Relaxed surfaces of Sr2MnSi2O7 (P-421m)

Miller indices refer to the conventional cell with roughly a = 8.1 Å, c = 5.2 Å. A slab's termination, or an adsorbate's site, needn't be the most stable one. Unless it was free, the lattice is the bulk crystal's, which may come from another functional.

A (101) slab with OH added as an adsorbate (1 H, 4 Mn, 29 O, 8 Si and 8 Sr atoms, net moment 1 μB), relaxed in r2SCAN with the first 24 atoms held:
50
Lattice="8.1304 0 0 0 9.6261 0 0 0 25.3275" pbc="T T F"
O 6.711 9.23 6.591
Sr 7.044 6.942 6.814
O 0.997 7.238 7.753
Si 6.933 0.52 7.863
O 7.502 2.02 7.865
O 4.91 7.123 8.001
Mn 4.151 8.888 8.377
O 5.552 0.564 8.812
O 7.992 9.362 8.94
Si 1.039 8.18 9.01
O 6.573 5.458 9.053
Sr 5.689 3.02 9.168
Si 5.17 6.252 9.345
O 2.407 9.059 9.286
O 4.057 5.026 9.404
Sr 1.171 1.833 9.767
O 1.51 4.259 9.889
Mn 0.039 5.534 10.331
O 0.664 7.465 10.442
Si 2.997 4.374 10.496
O 3.51 2.818 10.646
O 5.137 7.153 10.688
O 7.133 2.337 10.98
Sr 6.775 9.16 11.125
Sr 2.797 8.071 11.677
O 3.055 5.232 11.873
O 1.128 0.505 11.988
O 7.575 4.731 12.172
Si 7.04 3.185 12.339
O 4.672 0.177 12.4
Mn 4.006 2.112 12.527
O 5.553 3.306 12.946
Sr 5.318 5.706 13.151
Si 1.054 1.268 13.399
O 8.057 2.478 13.446
O 6.638 8.601 13.571
Sr 1.491 4.673 13.727
O 2.406 2.081 13.853
O 1.699 7.261 13.899
Si 5.137 9.208 13.856
O 4.189 7.837 13.968
Mn 0.1 8.066 14.378
O 0.795 0.177 14.61
O 7.522 6.328 14.818
O 3.406 5.597 14.969
Si 3.011 7.144 14.965
O 4.943 0.526 15.096
H 7.107 6.342 15.687
Sr 2.85 0.708 15.992
O 2.723 8.031 16.239

A (101) slab (4 Mn, 28 O, 8 Si and 8 Sr atoms), relaxed in r2SCAN with the first 24 atoms held:
48
Lattice="8.1304 0 0 0 9.6261 0 0 0 25.3275" pbc="T T F"
O 6.711 9.23 6.591
Sr 7.044 6.942 6.814
O 0.997 7.238 7.753
Si 6.933 0.52 7.863
O 7.502 2.02 7.865
O 4.91 7.123 8.001
Mn 4.151 8.888 8.377
O 5.552 0.564 8.812
O 7.992 9.362 8.94
Si 1.039 8.18 9.01
O 6.573 5.458 9.053
Sr 5.689 3.02 9.168
Si 5.17 6.252 9.345
O 2.407 9.059 9.286
O 4.057 5.026 9.404
Sr 1.171 1.833 9.767
O 1.51 4.259 9.889
Mn 0.039 5.534 10.331
O 0.664 7.465 10.442
Si 2.997 4.374 10.496
O 3.51 2.818 10.646
O 5.137 7.153 10.688
O 7.133 2.337 10.98
Sr 6.775 9.16 11.125
Sr 2.708 8.066 11.701
O 3.069 5.261 11.846
O 1.071 0.447 12.131
O 7.572 4.781 12.179
Si 7.06 3.225 12.329
O 4.732 0.135 12.394
Mn 4.102 2.064 12.494
O 5.573 3.339 12.938
Sr 5.234 5.765 13.055
O 8.12 2.571 13.421
Si 1.1 1.344 13.477
O 6.472 8.162 13.547
Sr 1.622 4.572 13.651
O 2.505 2.135 13.773
Si 5.104 9.041 13.824
O 3.925 7.86 13.888
O 1.486 7.029 13.995
Mn 0.087 8.325 14.453
O 0.837 0.47 14.819
O 3.43 5.575 14.96
Si 2.86 7.073 14.955
O 5.058 0.348 15.088
Sr 2.968 0.65 16.009
O 2.616 7.988 16.224

A (101) slab with H added as an adsorbate (1 H, 4 Mn, 28 O, 8 Si and 8 Sr atoms, net moment 1 μB), relaxed in r2SCAN with the first 24 atoms held:
49
Lattice="8.1297 0 0 0 9.6263 0 0 0 25.328" pbc="T T F"
O 6.71 9.234 6.591
Sr 7.044 6.945 6.814
O 0.997 7.242 7.753
Si 6.933 0.523 7.863
O 7.501 2.023 7.865
O 4.909 7.127 8.001
Mn 4.15 8.892 8.376
O 5.551 0.567 8.812
O 7.991 9.365 8.94
Si 1.039 8.183 9.01
O 6.573 5.461 9.053
Sr 5.688 3.023 9.168
Si 5.169 6.255 9.346
O 2.407 9.063 9.286
O 4.057 5.029 9.404
Sr 1.17 1.836 9.767
O 1.51 4.262 9.889
Mn 0.039 5.537 10.332
O 0.664 7.469 10.442
Si 2.997 4.377 10.497
O 3.51 2.821 10.646
O 5.137 7.156 10.689
O 7.132 2.341 10.98
Sr 6.775 9.163 11.125
Sr 2.765 8.084 11.686
O 3.065 5.244 11.865
O 1.113 0.498 11.991
O 7.589 4.744 12.201
Si 7.046 3.193 12.342
O 4.673 0.164 12.373
Mn 4.027 2.096 12.527
O 5.552 3.325 12.93
Sr 5.273 5.728 13.099
Si 1.054 1.258 13.408
O 8.06 2.479 13.444
O 6.582 8.505 13.553
Sr 1.579 4.592 13.691
O 2.414 2.083 13.826
Si 5.104 9.176 13.832
O 1.642 7.16 13.948
O 4.106 7.838 13.924
Mn 0.063 8.035 14.37
O 0.802 0.187 14.618
O 3.44 5.569 14.941
H 7.542 6.614 14.857
Si 2.99 7.103 14.969
O 4.925 0.507 15.06
Sr 2.841 0.66 16.001
O 2.742 7.987 16.249

A (101) slab (6 Mn, 42 O, 12 Si and 12 Sr atoms), relaxed in r2SCAN+rVV10+U with the first 32 atoms held:
72
Lattice="8.1162 0 0 0 9.6015 0 0 0 29.6274" pbc="T T F"
O 6.98 2.325 12.036
O 3.423 2.818 11.971
O 5.194 7.129 12.041
Sr 6.769 9.161 12.309
Sr 2.711 7.973 12.982
O 1.136 0.404 13.25
O 7.481 4.715 13.32
O 2.922 5.208 13.255
Si 7.004 3.16 13.402
O 4.693 0.134 13.667
Mn 4.058 2.051 13.73
O 5.646 3.164 14.301
Sr 5.405 5.696 14.422
O 0 2.507 14.451
Si 1.112 1.28 14.591
O 6.529 8.184 14.648
O 2.471 2.09 14.979
Si 5.17 8.994 15.037
Sr 1.347 4.578 15.206
O 4.058 7.766 15.176
O 1.588 7.11 15.327
Mn 0 8.222 15.898
O 0.635 0.538 15.96
Si 2.946 7.113 16.225
O 3.423 5.559 16.307
O 5.194 0.268 16.377
O 6.98 5.066 16.373
Sr 6.769 2.3 16.645
Sr 2.711 1.112 17.319
O 1.136 3.145 17.587
O 2.922 7.948 17.591
O 7.481 7.456 17.656
O 6.485 9.169 7.876
Sr 6.945 6.887 8.126
O 7.384 2.025 9.013
O 0.953 7.228 8.963
Si 6.83 0.525 9.097
O 4.828 7.086 9.341
Mn 4.117 8.9 9.502
O 5.494 0.582 10.106
O 7.952 9.362 10.119
Si 1.028 8.186 10.212
Sr 5.533 3.039 10.294
O 6.504 5.425 10.295
O 2.385 9.078 10.46
Si 5.133 6.243 10.691
O 4.006 5.045 10.821
Sr 1.147 1.844 10.94
O 1.478 4.251 11.14
Mn 0.017 5.552 11.544
O 0.666 7.481 11.649
Si 2.909 4.375 11.876
Si 6.968 5.899 17.751
O 4.724 2.792 17.977
Mn 4.076 4.722 18.083
O 5.537 6.021 18.488
Sr 5.205 8.428 18.687
O 8.065 5.229 18.807
Si 1.076 4.031 18.936
O 6.443 1.195 19.165
O 2.447 4.849 19.332
Sr 1.476 7.235 19.335
Si 5.087 2.087 19.414
O 1.436 0.09 19.529
O 3.894 0.912 19.508
Mn 0.058 1.374 20.124
O 0.773 3.186 20.287
Si 2.776 0.147 20.533
O 3.33 8.248 20.614
O 5.014 3.046 20.662
Sr 2.89 3.385 21.501
O 2.44 1.104 21.757

A (102) slab (10 Mn, 70 O, 20 Si and 20 Sr atoms), relaxed in r2SCAN+rVV10+U:
120
Lattice="8.1162 0 0 0 17.0238 0 0 0 30.4234" pbc="T T F"
Sr 6.984 13.301 7.868
O 6.716 15.59 8.206
O 4.706 12.975 8.781
O 0.991 13.287 8.842
O 6.631 11.524 9.606
Si 6.883 16.089 9.695
Sr 1.277 7.623 9.757
O 4.176 10.59 10.006
Si 5.108 11.924 9.968
Mn 4.153 14.485 9.963
O 7.419 0.517 10.147
O 1.595 9.893 10.191
Si 1.017 13.877 10.298
O 7.943 15.036 10.514
Sr 7.012 4.998 10.574
O 7.094 7.466 10.597
O 5.497 15.827 10.59
O 3.355 8.171 10.696
Mn 0.028 11.002 10.777
O 2.356 14.671 10.823
Si 3.073 9.78 10.886
O 1.129 5.617 11.239
O 4.922 12.755 11.382
O 0.638 12.819 11.504
Sr 5.543 0.982 11.655
O 4.943 5.201 11.664
Sr 1.152 16.737 11.906
Mn 4.104 6.978 12.1
Si 7.032 8.123 12.067
O 6.498 3.291 12.239
O 7.449 9.677 12.249
O 3.092 10.252 12.437
Sr 6.698 14.194 12.501
O 3.962 2.903 12.556
O 1.471 2 12.734
Si 5.124 4.044 12.789
Si 1.171 6.036 12.793
Sr 2.717 12.964 12.826
O 0.082 7.299 12.963
O 5.703 7.877 12.967
O 3.478 0.43 13.074
O 6.997 16.841 13.188
Si 2.927 1.938 13.429
O 2.549 6.648 13.373
Mn 8.103 3.074 13.504
Sr 5.413 10.275 13.697
O 1.213 14.882 13.763
O 0.622 4.952 13.871
Sr 1.367 9.13 14.088
O 4.71 14.454 14.05
O 5.183 4.537 14.312
O 6.525 12.625 14.482
Mn 4.008 16.257 14.639
Si 6.995 0.316 14.71
O 1.562 11.509 14.88
O 4.067 12.128 14.863
O 7.429 1.865 14.967
O 2.968 2.358 14.986
Sr 6.809 6.495 15.033
Si 5.192 13.328 15.116
Si 1.134 15.29 15.304
Sr 2.75 5.1 15.39
O 7.028 9.235 15.436
O 5.62 0.087 15.539
O 3.37 9.73 15.453
O 0.008 16.49 15.558
Si 2.936 11.279 15.71
Mn 8.066 12.362 15.781
O 2.467 15.995 15.938
O 1.124 7.054 16.112
Sr 5.425 2.466 16.331
O 0.653 14.164 16.371
O 4.68 6.642 16.551
Sr 1.354 1.32 16.725
O 5.271 13.736 16.658
Mn 4.044 8.52 16.916
O 6.607 4.947 17.049
Si 6.986 9.657 16.993
O 2.938 11.779 17.232
O 7.536 11.165 17.346
O 1.644 3.719 17.456
O 4.14 4.296 17.459
Si 5.229 5.559 17.628
Si 1.066 7.551 17.633
Sr 6.775 15.656 17.594
O 5.53 9.594 17.686
O 8.02 8.692 17.866
Sr 2.64 14.426 17.92
O 7.147 1.339 17.985
O 3.391 1.919 18.174
O 2.441 8.304 18.182
Mn 0.046 4.619 18.324
Si 2.974 3.473 18.355
Sr 5.209 11.882 18.513
O 0.885 6.395 18.761
Sr 1.485 10.613 18.766
O 4.697 15.799 18.916
O 0.866 15.87 19.035
O 5.187 5.977 19.183
Si 7.13 1.814 19.536
Mn 4.088 0.592 19.643
O 6.416 13.947 19.596
O 7.409 3.423 19.722
O 3.035 4.13 19.825
Sr 2.955 6.598 19.849
O 1.438 12.793 19.831
O 3.885 13.582 19.906
Si 5.076 14.741 20.122
O 5.655 1.698 20.235
O 3.36 11.079 20.273
O 0.123 1.011 20.414
Mn 0.094 14.135 20.46
Si 1.051 16.697 20.45
Sr 5.334 3.969 20.665
Si 2.825 12.531 20.725
O 2.575 0.071 20.815
O 5.051 15.33 21.578
O 0.648 15.645 21.637
O 2.658 13.03 22.215
Sr 2.927 15.32 22.551

A (201) slab (8 Mn, 56 O, 16 Si and 16 Sr atoms), relaxed in r2SCAN+rVV10+U with the first 48 atoms held:
96
Lattice="8.1162 0 0 0 13.0819 0 0 0 30.1595" pbc="T T F"
O 2.922 12.372 11.994
O 7.481 11.929 12.219
O 6.529 2.56 12.322
Si 5.17 3.453 12.42
Si 7.004 10.49 12.812
Sr 5.405 0.138 12.933
O 0.635 4.841 12.911
O 4.058 2.341 12.959
Sr 6.769 6.73 12.974
O 1.588 1.772 13.318
O 5.194 4.724 13.394
Mn 0 3.011 13.488
Mn 4.058 9.552 13.488
O 1.136 7.839 13.582
O 5.646 10.791 13.658
Sr 2.711 5.833 14.003
O 0 10.221 14.018
Sr 1.347 12.425 14.043
O 4.693 7.722 14.065
Si 2.946 2.073 14.165
Si 1.112 9.109 14.557
O 2.471 10.002 14.655
O 3.423 0.634 14.758
O 6.98 0.19 14.983
O 2.922 3.314 15.177
O 7.481 2.871 15.402
O 6.529 6.584 15.505
Si 5.17 7.477 15.603
Si 7.004 1.431 15.995
Sr 5.405 4.161 16.116
O 4.058 6.365 16.141
O 0.635 8.864 16.094
Sr 6.769 10.753 16.156
O 1.588 5.795 16.501
O 5.194 8.747 16.577
Mn 4.058 0.493 16.671
Mn 0 7.034 16.671
O 5.646 1.732 16.841
O 1.136 11.862 16.765
O 0 1.163 17.201
Sr 1.347 3.366 17.226
Sr 2.711 9.856 17.186
O 4.693 11.746 17.248
Si 2.946 6.097 17.347
Si 1.112 0.051 17.739
O 2.471 0.944 17.837
O 3.423 4.657 17.94
O 6.98 4.214 18.165
O 5.274 0.818 8.18
O 5.973 5.209 8.999
O 7.325 7.778 9.109
O 6.342 11.689 9.387
Si 5.151 12.844 9.356
Sr 6.355 2.687 9.548
O 3.817 11.796 9.54
Si 6.671 6.456 9.741
Sr 5.545 9.355 9.809
Mn 4.139 5.515 10.254
O 1.537 10.704 10.325
Mn 8.021 11.717 10.28
O 1.007 3.489 10.557
O 5.132 0.706 10.683
O 7.867 5.924 10.796
O 5.459 6.987 10.766
Sr 2.774 1.724 10.94
O 4.553 3.668 10.922
Sr 1.139 8.277 10.85
Si 2.997 11.216 10.868
O 2.318 5.87 11.126
Si 0.98 4.907 11.298
O 3.681 9.817 11.408
O 7.067 9.279 11.767
O 3.009 7.307 18.392
O 7.739 6.769 18.751
Si 5.038 11.679 18.862
O 6.376 10.716 19.034
Sr 6.831 1.779 19.219
O 0.495 12.918 19.237
Si 7.055 5.37 19.292
Sr 5.198 8.309 19.309
O 1.4 9.599 19.394
O 3.808 10.662 19.363
O 1.073 2.799 19.477
O 5.064 0.015 19.603
O 5.595 5.882 19.834
Mn 3.963 4.869 19.879
Mn 0.08 11.071 19.906
Sr 1.488 7.231 20.35
Si 2.613 10.13 20.418
Sr 2.297 0.817 20.611
O 7.876 4.791 20.62
Si 1.093 3.742 20.803
O 2.285 4.896 20.772
O 3.267 8.808 21.051
O 1.914 11.377 21.161
O 1.216 2.687 21.979

A (001) slab (4 Mn, 28 O, 8 Si and 8 Sr atoms), relaxed in r2SCAN+rVV10+U:
48
Lattice="8.1162 0 0 0 8.1162 0 0 0 25.5948" pbc="T T F"
Sr 2.808 1.256 8.153
Sr 5.308 6.86 8.153
O 5.1 1.042 8.964
O 3.016 7.075 8.964
O 0.746 1.533 9.183
O 2.528 3.313 9.194
O 5.589 4.804 9.194
O 7.37 6.584 9.183
O 0 4.058 9.338
Si 1.079 2.977 9.89
Si 7.037 5.139 9.89
Mn 0 0 10.232
Mn 4.058 4.058 10.245
Si 5.173 1.112 10.574
Si 2.943 7.004 10.574
O 4.058 0 11.129
O 6.533 0.637 11.305
O 4.702 2.472 11.308
O 3.414 5.644 11.308
O 1.583 7.479 11.305
O 1.11 2.938 11.505
O 7.006 5.178 11.505
Sr 6.782 2.718 12.737
Sr 1.334 5.399 12.737
Sr 2.718 1.334 12.857
Sr 5.399 6.782 12.857
O 5.178 1.11 14.09
O 2.938 7.006 14.09
O 0.637 1.583 14.289
O 2.472 3.414 14.287
O 5.644 4.702 14.287
O 7.479 6.533 14.289
O 0 4.058 14.466
Si 1.112 2.943 15.021
Si 7.004 5.173 15.021
Mn 4.058 4.058 15.35
Mn 0 0 15.363
Si 5.139 1.079 15.704
Si 2.977 7.037 15.704
O 4.058 0 16.257
O 6.584 0.746 16.411
O 4.804 2.528 16.401
O 3.313 5.589 16.401
O 1.533 7.37 16.411
O 1.042 3.016 16.631
O 7.075 5.1 16.631
Sr 6.86 2.808 17.441
Sr 1.256 5.308 17.441

A (100) slab (4 Mn, 28 O, 8 Si and 8 Sr atoms), relaxed in r2SCAN+rVV10+U with the first 24 atoms held:
48
Lattice="5.1299 0 0 0 8.1162 0 0 0 32.5155" pbc="T T F"
O 4.053 4.693 12.641
Sr 2.597 6.769 12.882
Si 0.316 1.112 13.116
O 3.845 1.136 13.092
O 1.077 2.471 13.593
O 0.854 0 14.229
Mn 0 4.058 14.229
O 1.077 5.646 14.864
Si 0.316 7.004 15.341
O 3.845 6.98 15.365
Sr 2.597 1.347 15.576
O 4.053 3.423 15.816
O 1.077 7.481 16.699
Sr 2.532 5.405 16.94
O 1.285 2.922 17.151
Si 4.814 2.946 17.175
O 4.053 1.588 17.652
Mn 0 0 18.287
O 4.276 4.058 18.287
O 4.053 6.529 18.922
O 1.285 5.194 19.423
Si 4.814 5.17 19.399
Sr 2.532 2.711 19.634
O 1.077 0.635 19.874
O 4.922 4.038 7.868
Sr 2.852 4.887 8.633
O 4.687 1.49 9.001
Si 0.185 2.982 9.011
O 1.753 2.987 9.367
Mn 4.971 0.031 10.181
O 4.515 3.714 10.364
O 4.165 6.35 10.563
Si 4.893 5.046 11.276
O 1.341 5.211 11.451
Sr 2.545 2.799 11.625
O 1.024 0.594 11.74
O 4.106 4.652 20.775
Sr 2.585 6.857 20.891
O 3.789 1.153 21.065
Si 0.237 0.988 21.24
O 0.965 2.292 21.952
O 0.616 7.772 22.152
Mn 0.159 4.089 22.335
O 3.378 7.045 23.149
O 0.444 5.548 23.514
Si 4.946 7.04 23.504
Sr 2.28 0.829 23.882
O 0.209 8.097 24.648

A (101) slab (10 Mn, 70 O, 20 Si and 20 Sr atoms), relaxed in r2SCAN+rVV10+U with the first 48 atoms held:
120
Lattice="8.1162 0 0 0 9.6015 0 0 0 38.3" pbc="T T F"
O 2.471 2.09 14.979
Si 5.17 8.994 15.037
Sr 1.347 4.578 15.206
O 4.058 7.766 15.176
O 1.588 7.11 15.327
Mn 0 8.222 15.898
O 0.635 0.538 15.96
Si 2.946 7.113 16.225
O 3.423 5.559 16.307
O 5.194 0.268 16.377
O 6.98 5.066 16.373
Sr 6.769 2.3 16.645
Sr 2.711 1.112 17.319
O 1.136 3.145 17.587
O 2.922 7.948 17.591
Si 7.004 5.901 17.739
O 7.481 7.456 17.656
O 4.693 2.875 18.004
Mn 4.058 4.792 18.066
O 5.646 5.904 18.637
O 0 5.248 18.788
Sr 5.405 8.437 18.758
Si 1.112 4.02 18.927
O 6.529 1.323 18.984
O 2.471 4.83 19.316
Si 5.17 2.133 19.373
O 4.058 0.906 19.512
Sr 1.347 7.318 19.542
O 1.588 0.249 19.663
Mn 0 1.362 20.234
O 0.635 3.279 20.296
Si 2.946 0.253 20.561
O 3.423 8.299 20.644
O 5.194 3.009 20.713
O 6.98 7.807 20.709
Sr 6.769 5.041 20.981
Sr 2.711 3.853 21.655
O 2.922 1.088 21.927
O 1.136 5.886 21.923
O 7.481 0.595 21.993
Si 7.004 8.642 22.075
O 4.693 5.615 22.34
Mn 4.058 7.533 22.402
O 5.646 8.645 22.973
Sr 5.405 1.576 23.094
O 0 7.989 23.124
O 6.529 4.064 23.321
Si 1.112 6.761 23.263
O 6.784 9.185 7.782
Sr 6.999 6.899 8.016
Si 6.925 0.501 9.062
O 7.503 2 9.092
O 4.795 6.998 9.069
O 0.905 7.072 9.13
Mn 4.145 8.757 9.747
O 5.513 0.558 9.954
O 6.461 5.43 10.249
O 7.942 9.305 10.174
Sr 5.606 3.001 10.299
Si 0.981 8.111 10.311
Si 5.052 6.23 10.478
O 2.35 8.982 10.559
O 3.949 5.029 10.699
Sr 1.156 1.783 10.969
O 1.466 4.187 11.259
Mn 8.109 5.516 11.461
O 4.979 7.311 11.691
Si 2.962 4.333 11.838
O 0.592 7.446 11.766
O 3.531 2.784 11.853
O 6.97 2.228 12.146
Sr 6.712 9.13 12.32
Sr 2.692 7.964 12.974
O 7.362 4.719 13.249
O 3.07 5.141 13.237
O 1.126 0.436 13.252
Si 6.982 3.156 13.452
O 4.671 0.131 13.675
Mn 4.034 2.059 13.682
O 5.635 3.116 14.366
O 0.019 2.556 14.487
Sr 5.359 5.644 14.458
Si 1.107 1.296 14.599
O 6.518 8.167 14.643
Si 5.165 4.857 23.701
O 2.46 7.588 23.657
Sr 1.301 0.51 23.839
O 4.077 3.597 23.813
O 1.577 3.038 23.933
Mn 8.092 4.095 24.618
O 0.613 6.022 24.625
Si 2.924 2.998 24.848
O 5.184 5.717 25.048
O 7.13 1.012 25.062
O 3.303 1.435 25.051
Sr 6.75 7.79 25.326
Sr 2.654 6.624 25.981
O 2.911 3.925 26.154
O 7.59 3.369 26.447
Si 7.02 1.82 26.461
O 4.649 8.309 26.534
O 0.917 8.438 26.618
Mn 4.05 0.637 26.84
O 5.523 1.966 27.037
Sr 5.215 4.37 27.332
O 8.006 1.123 27.601
O 6.408 6.774 27.741
Si 0.993 9.525 27.826
Sr 1.548 3.153 28.002
Si 5.039 7.644 27.989
O 2.402 0.724 28.051
O 3.885 6.449 28.126
O 1.456 5.595 28.347
Mn 0.089 7.001 28.549
O 3.445 4.153 29.208
Si 2.868 5.652 29.239
O 4.962 8.684 29.17
O 0.736 8.759 29.236
Sr 2.941 8.855 30.287
O 2.729 6.569 30.519

A (201) slab (12 Mn, 84 O, 24 Si and 24 Sr atoms), relaxed in r2SCAN+rVV10+U with the first 48 atoms held:
144
Lattice="8.1162 0 0 0 13.0819 0 0 0 36.5248" pbc="T T F"
O 2.922 3.314 15.177
O 7.481 2.871 15.402
O 6.529 6.584 15.505
Si 5.17 7.477 15.603
Si 7.004 1.431 15.995
Sr 5.405 4.161 16.116
O 4.058 6.365 16.141
O 0.635 8.864 16.094
Sr 6.769 10.753 16.156
O 1.588 5.795 16.501
O 5.194 8.747 16.577
Mn 4.058 0.493 16.671
Mn 0 7.034 16.671
O 5.646 1.732 16.841
O 1.136 11.862 16.765
O 0 1.163 17.201
Sr 1.347 3.366 17.226
Sr 2.711 9.856 17.186
O 4.693 11.746 17.248
Si 2.946 6.097 17.347
Si 1.112 0.051 17.739
O 2.471 0.944 17.837
O 3.423 4.657 17.94
O 6.98 4.214 18.165
O 2.922 7.337 18.359
O 7.481 6.894 18.584
O 6.529 10.607 18.687
Si 5.17 11.5 18.786
Si 7.004 5.454 19.177
Sr 6.769 1.695 19.339
Sr 5.405 8.185 19.299
O 4.058 10.388 19.324
O 0.635 12.887 19.277
O 1.588 9.819 19.684
O 5.194 12.77 19.76
O 1.136 2.804 19.948
Mn 4.058 4.516 19.854
Mn 0 11.057 19.854
O 5.646 5.755 20.024
Sr 2.711 0.797 20.369
O 4.693 2.687 20.431
O 0 5.186 20.383
Sr 1.347 7.389 20.409
Si 2.946 10.12 20.53
Si 1.112 4.074 20.922
O 2.471 4.967 21.02
O 3.423 8.68 21.123
O 6.98 8.237 21.348
O 5.279 0.932 8.361
O 5.877 5.19 9.022
O 7.278 7.72 9.113
O 6.26 11.686 9.443
O 3.716 11.944 9.524
Si 5.126 12.89 9.47
Sr 6.369 2.74 9.659
Si 6.605 6.422 9.772
Sr 5.539 9.341 9.787
O 1.467 10.673 10.146
Mn 4.084 5.486 10.181
Mn 7.954 11.699 10.344
O 0.986 3.454 10.477
O 7.779 5.837 10.811
O 5.412 6.97 10.802
Sr 1.081 8.267 10.771
Si 2.874 11.237 10.762
O 5.134 0.648 10.868
O 2.246 5.913 10.891
Sr 2.766 1.683 10.959
O 4.382 3.654 11.007
Si 0.988 4.887 11.19
O 3.617 9.854 11.274
O 7.106 9.376 11.698
O 2.657 12.335 11.929
O 6.548 2.837 12.238
O 7.498 11.974 12.3
Si 5.092 3.479 12.467
O 0.813 4.818 12.825
Si 7.026 10.509 12.834
Sr 6.728 6.621 13.007
Sr 5.347 0.046 13.119
O 4.16 2.263 13.109
O 1.614 1.781 13.302
Mn 4.004 9.489 13.27
Mn 0.022 3.041 13.445
O 5.05 4.76 13.436
O 1.112 7.821 13.538
O 5.627 10.685 13.633
Sr 2.72 5.815 13.968
O 8.108 10.194 14.039
Sr 1.315 12.409 14.037
O 4.69 7.738 14.063
Si 2.941 2.052 14.205
Si 1.117 9.079 14.543
O 2.499 9.936 14.587
O 3.333 0.59 14.81
O 6.987 0.166 15.017
O 2.929 11.385 21.508
O 7.391 10.961 21.714
O 6.557 1.614 21.938
Si 5.175 2.471 21.982
Si 6.999 9.499 22.32
O 4.049 1.356 22.485
O 0.632 3.812 22.462
Sr 5.373 12.224 22.488
Sr 6.778 5.736 22.557
O 1.569 0.866 22.892
O 5.17 3.729 22.987
O 0.992 6.79 23.089
Mn 4.08 8.509 23.08
O 5.672 9.77 23.223
Mn 8.062 2.062 23.255
O 0.102 9.287 23.416
Sr 1.289 11.505 23.406
Sr 2.67 4.929 23.518
Si 2.968 1.041 23.691
O 4.871 6.733 23.7
Si 1.034 8.071 24.058
O 3.44 12.659 24.225
O 2.49 8.714 24.287
O 6.715 12.298 24.595
O 3.048 2.174 24.826
O 7.675 1.697 25.251
Si 5.046 6.664 25.335
O 0.324 7.896 25.517
O 6.304 5.638 25.634
Sr 6.824 9.868 25.565
O 1.354 4.58 25.723
O 3.721 5.714 25.714
O 1.075 10.903 25.657
Si 6.932 0.313 25.763
Sr 5.139 3.284 25.754
O 5.044 8.097 26.048
Mn 3.897 12.933 26.18
Mn 0.026 6.064 26.344
O 5.525 0.877 26.378
Sr 1.481 2.209 26.738
Si 2.547 5.128 26.753
Sr 2.311 8.811 26.866
O 7.775 12.689 27.001
Si 1.068 11.743 27.054
O 2.203 12.946 27.082
O 3.22 3.831 27.412
O 1.819 6.36 27.503
O 1.221 10.619 28.164

A (001) slab (6 Mn, 42 O, 12 Si and 12 Sr atoms), relaxed in r2SCAN+rVV10+U with the first 28 atoms held:
72
Lattice="8.1162 0 0 0 8.1162 0 0 0 30.7247" pbc="T T F"
Sr 2.711 1.347 12.83
Sr 6.769 2.711 12.765
Sr 1.347 5.405 12.765
Sr 5.405 6.769 12.83
O 5.194 1.136 14.077
O 2.922 6.98 14.077
O 0.635 1.588 14.285
O 2.471 3.423 14.285
O 5.646 4.693 14.285
O 7.481 6.529 14.285
O 0 4.058 14.509
Si 1.112 2.946 15.047
Si 7.004 5.17 15.047
Mn 0 0 15.362
Mn 4.058 4.058 15.362
Si 5.17 1.112 15.678
Si 2.946 7.004 15.678
O 4.058 0 16.216
O 6.529 0.635 16.439
O 4.693 2.471 16.439
O 3.423 5.646 16.439
O 1.588 7.481 16.439
O 1.136 2.922 16.647
O 6.98 5.194 16.647
Sr 6.769 2.711 17.895
Sr 1.347 5.405 17.895
Sr 2.711 1.347 17.96
Sr 5.405 6.769 17.96
Sr 2.805 1.254 8.15
Sr 5.311 6.863 8.15
O 5.1 1.042 8.963
O 3.016 7.074 8.963
O 0.746 1.532 9.186
O 2.527 3.313 9.186
O 5.589 4.803 9.186
O 7.37 6.585 9.186
O 0 4.058 9.334
Si 1.08 2.979 9.888
Si 7.036 5.137 9.888
Mn 0 0 10.237
Mn 4.058 4.058 10.238
Si 5.173 1.115 10.572
Si 2.943 7.001 10.572
O 4.058 0 11.128
O 6.531 0.638 11.307
O 4.696 2.472 11.307
O 3.42 5.644 11.307
O 1.586 7.478 11.307
O 1.118 2.941 11.502
O 6.998 5.175 11.502
O 5.175 1.118 19.223
O 2.941 6.998 19.223
O 0.638 1.586 19.418
O 2.472 3.42 19.417
O 5.644 4.696 19.417
O 7.478 6.531 19.418
O 0 4.058 19.597
Si 1.115 2.943 20.152
Si 7.001 5.173 20.152
Mn 0 0 20.488
Mn 4.058 4.058 20.486
Si 5.137 1.08 20.837
Si 2.979 7.036 20.837
O 4.058 0 21.39
O 6.585 0.746 21.539
O 4.803 2.527 21.539
O 3.313 5.589 21.539
O 1.532 7.37 21.539
O 1.042 3.016 21.762
O 7.074 5.1 21.762
Sr 6.863 2.805 22.574
Sr 1.254 5.311 22.574
